Relaxed structures from a DFT study of the aqueous equilibrium [Fe(C2O4)2(H2O)2]⁻ + C2O4²⁻ ⇌ [Fe(C2O4)3]³⁻ + 2 H2O; ligand, in any protonation state: oxalate

They can include metastable forms and fragments. Learned potentials proposed many of the starting structures.

A dissolved species (6 C, 1 Fe and 12 O atoms, charge -3, sextet), relaxed in B3LYP-D4 in a continuum of water:
19
pbc="F F F"
Fe 0.001 0.003 0
O -1.247 1.576 0.324
C -0.932 2.375 1.281
O -1.564 3.372 1.627
C 0.387 1.976 2.024
O 0.941 0.915 1.557
O 0.804 2.656 2.961
O 1.596 -1.218 -0.322
C 2.4 -0.882 -1.267
O 3.41 -1.495 -1.609
C 1.987 0.437 -2.003
O 0.913 0.971 -1.541
O 2.668 0.872 -2.931
O -0.862 -1.355 1.244
C -1.78 -2.1 0.739
O -2.41 -2.973 1.334
C -2.063 -1.808 -0.773
O -1.332 -0.871 -1.263
O -2.918 -2.45 -1.381

A dissolved species with 12 outer waters (6 C, 1 Fe, 24 H and 24 O atoms, charge -3, sextet), relaxed in B3LYP-D4 in a continuum of water:
55
pbc="F F F"
Fe 0.162 0.073 -0.33
O -0.925 1.782 -0.387
C -0.828 2.56 0.627
O -1.407 3.637 0.772
C 0.125 2.021 1.739
O 0.64 0.882 1.476
O 0.324 2.679 2.765
O 1.629 -1.329 -0.175
C 2.73 -1.085 -0.775
O 3.716 -1.829 -0.8
C 2.759 0.293 -1.511
O 1.65 0.937 -1.422
O 3.766 0.688 -2.095
O -1.199 -1.185 0.506
C -1.96 -1.824 -0.298
O -2.837 -2.628 0.032
C -1.694 -1.504 -1.804
O -0.762 -0.65 -1.991
O -2.351 -2.055 -2.692
O -3.193 -3.223 2.745
H -3.828 -3.954 2.728
H -3.052 -3 1.797
O -1.773 -1.395 -5.345
H -1.974 -1.623 -4.409
H -2.405 -1.915 -5.863
O 6.323 -0.018 -2.96
H 6.958 0.18 -2.255
H 5.447 0.219 -2.583
O 5.536 -2.72 -2.816
H 4.857 -2.514 -2.146
H 5.946 -1.841 -2.968
O 0.784 1.632 5.361
H 0.282 2.337 5.826
H 0.72 1.894 4.42
O -3.042 4.444 -1.338
H -2.465 4.166 -0.59
H -3.392 5.306 -1.069
O -4.907 -4.445 -0.512
H -5.71 -4.047 -0.143
H -4.199 -3.794 -0.327
O 3.442 -4.354 0.364
H 4.272 -4.805 0.149
H 3.536 -3.46 -0.034
O -0.886 4.857 3.934
H -0.523 4.123 3.387
H -1.777 5.014 3.588
O -0.741 3.752 6.451
H -0.22 4.357 7
H -0.833 4.212 5.58
O -4.463 -3.872 -3.239
H -3.738 -3.246 -3.044
H -4.749 -4.159 -2.346
O 1.799 3.694 -0.809
H 1.753 2.752 -1.071
H 2.677 3.981 -1.1

A dissolved species with 12 outer waters (6 C, 1 Fe, 24 H and 24 O atoms, charge -3, sextet), relaxed in B3LYP-D4 in a continuum of water:
55
pbc="F F F"
Fe -0.081 0.449 -0.054
O -1.173 2.138 0.191
C -0.902 2.864 1.208
O -1.474 3.913 1.515
C 0.272 2.316 2.083
O 0.743 1.199 1.653
O 0.677 2.928 3.068
O 1.369 -0.984 -0.178
C 2.353 -0.737 -0.957
O 3.305 -1.491 -1.179
C 2.265 0.657 -1.654
O 1.2 1.309 -1.364
O 3.165 1.035 -2.404
O -1.242 -0.85 1.005
C -2.117 -1.495 0.336
O -2.877 -2.358 0.79
C -2.176 -1.109 -1.175
O -1.3 -0.236 -1.516
O -3.01 -1.626 -1.918
O -2.348 -3.263 3.38
H -2.94 -4.021 3.498
H -2.544 -2.937 2.473
O 2.817 3.534 -3.595
H 2.942 2.652 -3.175
H 3.578 3.633 -4.186
O -3.545 -4.651 -0.619
H -4.172 -4.463 -1.334
H -3.415 -3.786 -0.17
O 0.118 5.092 4.727
H 0.318 4.382 4.078
H 0.543 5.885 4.366
O 5.581 -1.209 -2.767
H 4.753 -1.215 -2.239
H 5.582 -0.343 -3.2
O -3.668 4.664 -0.052
H -2.889 4.4 0.488
H -3.987 5.479 0.365
O 3.541 0.806 1.551
H 3.932 1.387 2.22
H 2.575 0.938 1.647
O -0.897 -4.669 -1.684
H -0.363 -4.294 -0.946
H -1.815 -4.695 -1.341
O -2.581 4.985 3.94
H -2.348 4.576 3.085
H -1.698 5.118 4.348
O 0.67 -3.659 0.388
H 0.788 -2.696 0.256
H 1.574 -4.002 0.213
O -2.882 -0.924 -4.614
H -3.545 -1.481 -5.048
H -2.933 -1.173 -3.663
O 3.364 -4.113 -0.24
H 3.379 -3.189 -0.58
H 3.517 -4.667 -1.02
